Relaxed surfaces of ScGe2 (Cmcm)

Miller indices refer to the conventional cell with roughly a = 3.8 Å, b = 14.8 Å, c = 3.7 Å. A slab's termination, or an adsorbate's site, needn't be the most stable one. Unless it was free, the lattice is the bulk crystal's, which may come from another functional.

A (010) slab (8 Ge and 4 Sc atoms), relaxed in LDA with the first 4 atoms held:
12
Lattice="3.737 0 0 0 3.8156 0 0 0 27.2581" pbc="T T F"
Ge 2.803 1.908 12.527
Ge 0.934 0 12.555
Sc 0.934 1.908 14.703
Ge 2.803 0 15.313
Sc 0.934 0 7.743
Ge 2.803 1.908 8.013
Ge 0.934 1.908 9.859
Sc 2.803 0 10.374
Ge 0.934 0 17.075
Sc 2.803 1.908 17.614
Ge 2.803 0 19.783
Ge 0.934 1.908 19.846

A (010) slab (16 Ge and 8 Sc atoms), relaxed in LDA:
24
Lattice="3.737 0 0 0 7.6312 0 0 0 29.434" pbc="T T F"
Ge 0.934 5.043 7.107
Ge 2.803 6.319 7.937
Sc 0.934 3.934 9.647
Sc 0.934 7.53 9.561
Ge 2.803 1.919 10.041
Ge 2.803 5.72 10.472
Ge 0.934 1.898 11.772
Ge 0.934 5.742 12.151
Sc 2.803 3.758 12.545
Sc 2.803 0.059 12.567
Ge 0.934 0.018 14.728
Ge 2.803 1.925 14.688
Ge 0.934 3.798 14.746
Ge 2.803 5.705 14.706
Sc 0.934 1.965 16.889
Sc 0.934 5.665 16.867
Ge 2.803 7.613 17.283
Ge 2.803 3.826 17.662
Ge 0.934 0.003 18.962
Ge 0.934 3.804 19.393
Sc 2.803 1.79 19.787
Sc 2.803 5.824 19.873
Ge 0.934 7.035 21.497
Ge 2.803 0.681 22.327

A (111) slab (20 Ge and 10 Sc atoms), relaxed in LDA:
30
Lattice="5.3408 0 0 -1.363 7.3748 0 0 0 28.0235" pbc="T T F"
Ge 3.553 7.18 7.893
Ge 4.758 2.245 8.098
Sc 2.109 0.815 8.505
Sc -0.64 5.036 9.206
Ge 2.006 5.775 9.151
Ge 3.364 2.729 10.156
Ge 0.858 2.779 10.154
Sc 4.809 0.363 10.874
Ge 0.78 7.167 10.928
Sc 2.149 4.643 11.749
Ge -0.533 5.243 11.907
Ge 0.799 2.216 12.67
Ge 3.505 2.227 12.693
Ge 3.475 6.671 13.502
Sc 0.806 7.257 13.652
Sc -0.473 4.11 14.371
Ge 2.199 4.696 14.522
Ge 3.533 1.765 15.331
Ge 0.897 1.776 15.354
Ge 0.867 6.124 16.117
Sc 3.526 6.724 16.274
Sc 2.228 3.629 17.149
Ge -0.447 4.2 17.095
Ge 0.838 1.213 17.869
Ge 3.673 1.263 17.867
Sc 0.973 6.331 18.818
Ge 3.668 5.591 18.872
Sc -0.412 3.177 19.519
Ge 2.279 1.747 19.926
Ge 2.121 4.187 20.131

A (131) slab (20 Ge and 10 Sc atoms), relaxed in LDA:
30
Lattice="5.3408 0 0 1.2518 8.2851 0 0 0 24.5909" pbc="T T F"
Ge 3.428 6.341 7.395
Ge 3.517 0.902 7.618
Sc 4.7 3.495 7.618
Ge 0.796 0.833 7.669
Ge 2.066 4.215 7.699
Sc 6.053 6.672 7.781
Sc 2.129 2.203 9.773
Ge 0.751 4.825 9.78
Ge 4.691 7.942 9.908
Ge 2.036 7.902 9.972
Ge 4.786 2.664 10.141
Sc 3.406 5.374 10.11
Sc 4.844 0.869 12.205
Ge 3.499 3.553 12.16
Ge 2.128 6.631 12.332
Ge 4.798 6.61 12.259
Ge 2.175 1.403 12.431
Sc 0.83 4.087 12.385
Ge 0.888 2.292 14.45
Sc 3.52 7.867 14.481
Ge 4.891 5.339 14.619
Ge 2.236 5.299 14.683
Ge 4.924 0.131 14.811
Sc 3.546 2.753 14.817
Sc 6.213 6.569 16.81
Ge 3.608 0.741 16.892
Ge 4.879 4.123 16.921
Sc 0.974 1.461 16.972
Ge 2.157 4.054 16.973
Ge 3.498 6.9 17.196

A (130) slab (20 Ge and 10 Sc atoms), relaxed in LDA:
30
Lattice="3.737 0 0 0 9.2392 0 0 0 28.3963" pbc="T T F"
Ge 0.934 0.774 7.524
Ge 0.934 6.414 7.564
Sc 0.934 3.532 7.766
Ge 2.803 5.234 8.676
Sc 2.803 8.182 8.777
Ge 2.803 1.815 8.879
Ge 0.934 3.053 10.494
Sc 0.934 5.943 10.59
Ge 0.934 8.954 10.63
Ge 2.803 7.604 11.712
Sc 2.803 1.367 11.815
Ge 2.803 4.246 11.954
Ge 0.934 5.423 13.425
Sc 0.934 8.293 13.591
Ge 0.934 2.07 13.669
Ge 2.803 0.725 14.727
Sc 2.803 3.74 14.806
Ge 2.803 6.61 14.971
Ge 0.934 7.788 16.442
Sc 0.934 1.428 16.581
Ge 0.934 4.43 16.685
Ge 2.803 3.08 17.766
Sc 2.803 6.091 17.806
Ge 2.803 8.98 17.902
Ge 0.934 0.98 19.518
Sc 0.934 3.852 19.619
Ge 0.934 6.799 19.72
Sc 2.803 8.502 20.63
Ge 2.803 5.62 20.832
Ge 2.803 2.02 20.873

A (021) slab (20 Ge and 10 Sc atoms), relaxed in LDA:
30
Lattice="3.8156 0 0 1.9078 8.1591 0 0 0 30.6321" pbc="T T F"
Ge 3.816 5.623 7.448
Ge 3.816 2.01 7.984
Sc 1.908 7.34 8.419
Sc 1.908 3.965 8.769
Ge 1.908 1.054 9.378
Ge 3.816 5.895 9.878
Ge 3.816 3.508 10.712
Ge 3.816 0.254 11.16
Sc 1.908 5.622 11.819
Sc 1.908 2.151 12.161
Ge 3.816 7.525 12.828
Ge 3.816 4.204 13.195
Ge 3.816 1.834 14.086
Ge 1.908 6.696 14.474
Sc 1.908 3.903 15.142
Sc 1.908 0.434 15.491
Ge 3.816 5.8 16.158
Ge 3.816 2.503 16.546
Ge 3.816 0.133 17.437
Ge 1.908 4.971 17.804
Sc 1.908 2.186 18.471
Sc 3.816 6.874 18.813
Ge 3.816 4.083 19.472
Ge 3.816 0.828 19.92
Ge 1.908 6.601 20.754
Ge 1.908 3.283 21.254
Sc 1.908 0.372 21.863
Sc 3.816 5.156 22.213
Ge 3.816 2.327 22.648
Ge 1.908 6.873 23.184

A (150) slab (20 Ge and 10 Sc atoms), relaxed in LDA:
30
Lattice="3.737 0 0 0 11.9832 0 0 0 25.4989" pbc="T T F"
Ge 0.934 7.906 7.389
Ge 2.803 0.575 7.808
Sc 2.803 9.842 8.142
Sc 0.934 5.097 8.318
Ge 0.934 2.281 8.466
Ge 2.803 6.999 8.746
Ge 0.934 11.168 9.643
Ge 2.803 3.749 9.89
Sc 0.934 8.193 10.429
Sc 2.803 1.048 10.522
Ge 0.934 5.338 11.033
Ge 2.803 10.059 11.086
Ge 0.934 2.228 12.08
Ge 2.803 6.921 12.176
Sc 0.934 11.241 12.674
Sc 2.803 4.112 12.825
Ge 0.934 8.432 13.323
Ge 2.803 1.142 13.419
Ge 0.934 5.294 14.413
Ge 2.803 10.015 14.466
Sc 0.934 2.321 14.977
Sc 2.803 7.159 15.069
Ge 0.934 11.604 15.609
Ge 2.803 4.184 15.856
Ge 0.934 8.354 16.753
Ge 2.803 1.088 17.033
Sc 2.803 10.256 17.181
Sc 0.934 5.511 17.357
Ge 0.934 2.795 17.691
Ge 2.803 7.447 18.11

A (151) slab (24 Ge and 12 Sc atoms), relaxed in LDA:
36
Lattice="5.3408 0 0 -1.4741 9.8567 0 0 0 26.5116" pbc="T T F"
Ge 3.367 5.34 7.76
Sc 0.701 5.017 8.033
Ge -0.61 7.508 8.371
Ge 1.979 7.523 8.363
Sc 2.059 0.145 8.936
Ge 4.72 0.75 9.172
Ge 0.844 2.682 9.206
Sc 3.476 3.269 9.786
Ge -0.615 5.79 10.339
Ge 2.104 5.761 10.312
Sc 3.393 8.273 10.769
Ge 0.719 8.703 11.253
Ge 3.475 1.053 11.403
Sc 0.781 1.454 11.778
Ge -0.554 3.897 12.249
Ge 2.114 3.926 12.289
Sc 0.762 6.427 12.797
Ge 3.444 6.873 13.154
Ge -0.607 9.051 13.358
Sc 2.075 9.498 13.715
Ge 2.198 2.141 14.223
Ge 4.865 2.171 14.262
Sc 3.53 4.613 14.734
Ge 0.836 5.015 15.109
Ge 2.118 7.222 15.259
Sc -0.555 7.651 15.742
Ge 2.207 0.307 16.2
Ge 4.927 0.278 16.172
Sc 0.836 2.798 16.726
Ge 3.467 3.386 17.305
Ge -0.409 5.318 17.34
Sc 2.252 5.922 17.575
Ge 0.859 8.402 18.149
Ge 3.447 8.417 18.141
Sc 3.611 1.051 18.479
Ge 0.944 0.727 18.752

A (101) slab (32 Ge and 16 Sc atoms), relaxed in LDA:
48
Lattice="5.3408 0 0 0 14.5059 0 0 0 25.5792" pbc="T T F"
Ge 0.594 0.808 7.437
Sc 3.308 1.441 7.623
Ge 4.707 10.122 8.267
Ge 4.535 7.695 8.488
Ge 2.016 13.76 8.704
Ge 4.733 3.585 8.845
Ge 2.025 3.585 8.869
Sc 1.991 8.747 8.916
Sc 4.709 13.106 8.941
Ge 0.743 6.314 9.796
Sc 3.372 5.77 10.064
Ge 3.308 0.911 10.243
Sc 0.668 1.431 10.219
Ge 0.745 10.941 10.2
Ge 3.242 10.978 10.173
Sc 4.631 8.724 11.301
Ge 1.957 3.645 11.428
Ge 4.603 3.57 11.419
Ge 1.943 8.06 11.429
Sc 1.94 13.094 11.448
Ge 4.619 13.694 11.568
Sc 0.616 5.768 12.651
Ge 3.293 6.344 12.694
Ge 0.579 10.897 12.805
Ge 3.287 10.862 12.775
Ge 0.574 0.909 12.885
Sc 3.25 1.485 12.929
Ge 4.588 8.065 14.011
Sc 1.926 8.665 14.131
Ge 1.91 3.608 14.151
Ge 4.604 3.683 14.16
Ge 1.924 13.699 14.15
Sc 4.577 13.035 14.278
Ge 0.558 6.342 15.336
Sc 3.199 5.822 15.36
Ge 0.625 10.781 15.406
Ge 3.122 10.818 15.379
Sc 0.494 1.483 15.515
Ge 3.123 0.939 15.783
Sc 4.498 8.652 16.639
Ge 1.841 3.668 16.71
Ge 4.475 3.668 16.734
Sc 1.876 13.011 16.663
Ge 1.851 7.999 16.875
Ge 4.673 14.064 17.091
Ge 4.5 11.636 17.313
Sc 0.559 5.812 17.956
Ge 3.272 6.445 18.142

A (041) slab (20 Ge and 10 Sc atoms), relaxed in LDA:
30
Lattice="3.8156 0 0 1.9078 10.4147 0 0 0 27.8384" pbc="T T F"
Ge 3.816 4.076 7.572
Sc 1.908 2.203 8.27
Ge 3.816 9.854 8.267
Sc 1.908 5.459 9.04
Ge 1.908 8.315 9.218
Ge 3.816 0.996 9.891
Ge 3.816 3.59 9.984
Ge 3.816 6.878 10.61
Sc 3.816 9.699 11.03
Sc 1.908 2.725 11.751
Ge 1.908 5.563 11.956
Ge 3.816 0.905 12.482
Ge 1.908 8.784 12.673
Ge 3.816 4.222 13.27
Sc 3.816 7.049 13.522
Sc 1.908 0.059 14.317
Ge 1.908 2.886 14.568
Ge 1.908 8.738 15.165
Ge 1.908 6.203 15.356
Ge 3.816 1.544 15.882
Sc 3.816 4.382 16.088
Sc 3.816 7.824 16.809
Ge 1.908 0.23 17.229
Ge 1.908 3.518 17.855
Ge 1.908 6.112 17.948
Ge 1.908 9.208 18.621
Sc 3.816 1.649 18.798
Sc 3.816 4.905 19.568
Ge 3.816 7.669 19.571
Ge 1.908 3.032 20.266

A (061) slab (24 Ge and 12 Sc atoms), relaxed in LDA:
36
Lattice="3.8156 0 0 1.9078 13.3526 0 0 0 26.0879" pbc="T T F"
Ge 3.814 5.313 7.714
Sc 1.909 0.847 7.846
Ge 1.91 9.905 7.808
Ge 1.909 12.361 8.154
Ge 1.907 3.625 8.282
Sc 3.817 8.01 8.309
Ge 3.817 2.02 9.498
Ge 1.91 6.568 9.643
Sc 3.817 11.059 9.647
Ge 1.909 9.113 10.206
Sc 3.817 4.673 10.395
Ge 1.909 0.459 10.567
Ge 1.909 12.184 11.454
Ge 1.909 3.465 11.834
Sc 3.816 7.889 11.77
Ge 1.908 5.992 12.168
Sc 3.816 1.584 12.35
Ge 3.815 10.621 12.566
Ge 1.908 9.077 13.522
Sc 3.815 4.762 13.738
Ge 1.908 0.354 13.92
Ge 1.906 2.881 14.254
Sc 1.907 11.809 14.317
Ge 3.815 7.514 14.634
Ge 1.907 5.887 15.521
Sc 3.814 1.673 15.693
Ge 3.815 10.585 15.881
Sc 1.907 8.64 16.441
Ge 3.813 13.131 16.445
Ge 3.814 4.326 16.59
Ge 1.908 2.721 17.806
Sc 1.906 11.689 17.779
Ge 3.814 7.338 17.934
Sc 1.906 5.499 18.242
Ge 3.814 9.794 18.279
Ge 3.818 1.033 18.374

A (061) slab (72 Ge and 36 Sc atoms), relaxed in LDA:
108
Lattice="11.4468 0 0 1.9078 13.3526 0 0 0 28.0707" pbc="T T F"
Ge 3.818 2.681 8.78
Ge 7.634 2.682 8.779
Ge 11.45 2.68 8.781
Sc 1.907 6.966 8.778
Sc 5.723 6.967 8.777
Sc 9.54 6.967 8.779
Ge 1.908 12.009 8.798
Ge 5.727 12.01 8.799
Ge 9.539 12.01 8.798
Ge 3.816 5.138 8.998
Ge 7.631 5.139 8.998
Ge 11.447 5.137 8.997
Ge 1.908 9.63 9.181
Ge 5.725 9.631 9.181
Ge 9.541 9.631 9.18
Sc 1.909 0.763 9.366
Sc 5.725 0.764 9.368
Sc 9.539 0.764 9.368
Ge 3.816 8.355 10.362
Ge 7.632 8.354 10.361
Ge 11.448 8.353 10.364
Sc 1.908 3.998 10.585
Sc 5.724 3.997 10.585
Sc 9.539 3.997 10.585
Ge 1.909 13.017 11.049
Ge 5.725 13.017 11.05
Ge 9.54 13.016 11.05
Ge 3.816 2.137 11.243
Ge 7.63 2.137 11.242
Ge 11.446 2.137 11.244
Sc 3.816 11.014 11.198
Sc 7.631 11.014 11.198
Sc 11.448 11.013 11.198
Ge 1.908 6.716 11.502
Ge 5.724 6.716 11.501
Ge 9.54 6.716 11.502
Ge 3.817 5.125 12.386
Ge 7.631 5.125 12.385
Ge 11.447 5.125 12.386
Sc 1.908 0.83 12.802
Sc 5.724 0.83 12.802
Sc 9.539 0.83 12.802
Ge 1.909 9.822 12.808
Ge 5.725 9.823 12.809
Ge 9.54 9.824 12.809
Sc 3.816 7.906 13.249
Sc 7.632 7.906 13.248
Sc 11.447 7.906 13.249
Ge 1.907 12.282 13.405
Ge 5.722 12.282 13.406
Ge 9.538 12.282 13.407
Ge 1.908 3.569 13.53
Ge 5.723 3.569 13.53
Ge 9.539 3.569 13.53
Ge 3.816 1.975 14.541
Ge 7.631 1.975 14.541
Ge 11.447 1.975 14.541
Ge 1.908 6.614 14.664
Ge 5.725 6.615 14.665
Ge 9.539 6.615 14.666
Sc 3.815 10.99 14.822
Sc 7.631 10.991 14.822
Sc 11.447 10.99 14.822
Sc 3.815 4.714 15.269
Sc 7.631 4.713 15.269
Sc 11.447 4.714 15.269
Ge 1.907 9.073 15.262
Ge 5.722 9.074 15.262
Ge 9.538 9.074 15.262
Ge 1.908 0.419 15.686
Ge 5.722 0.419 15.685
Ge 9.539 0.419 15.685
Ge 1.907 12.18 16.569
Ge 5.723 12.18 16.57
Ge 9.538 12.18 16.569
Ge 1.909 3.407 16.828
Ge 5.723 3.407 16.828
Ge 9.54 3.407 16.827
Sc 3.815 7.883 16.873
Sc 7.631 7.882 16.872
Sc 11.446 7.883 16.873
Ge 1.906 5.881 17.021
Ge 5.722 5.88 17.021
Ge 9.538 5.879 17.022
Sc 3.815 1.546 17.486
Sc 7.631 1.546 17.485
Sc 11.447 1.547 17.486
Ge 3.815 10.543 17.71
Ge 7.631 10.542 17.709
Ge 11.446 10.543 17.707
Sc 3.814 4.78 18.703
Sc 7.63 4.78 18.705
Sc 11.447 4.779 18.703
Ge 1.906 9.266 18.89
Ge 5.722 9.265 18.89
Ge 9.539 9.266 18.89
Ge 1.908 0.405 19.073
Ge 5.723 0.406 19.073
Ge 9.539 0.407 19.073
Ge 1.905 2.862 19.291
Ge 5.721 2.863 19.291
Ge 9.536 2.864 19.29
Ge 1.908 6.887 19.272
Ge 5.719 6.887 19.272
Ge 9.539 6.887 19.272
Sc 1.906 11.93 19.292
Sc 5.724 11.929 19.293
Sc 9.539 11.93 19.293
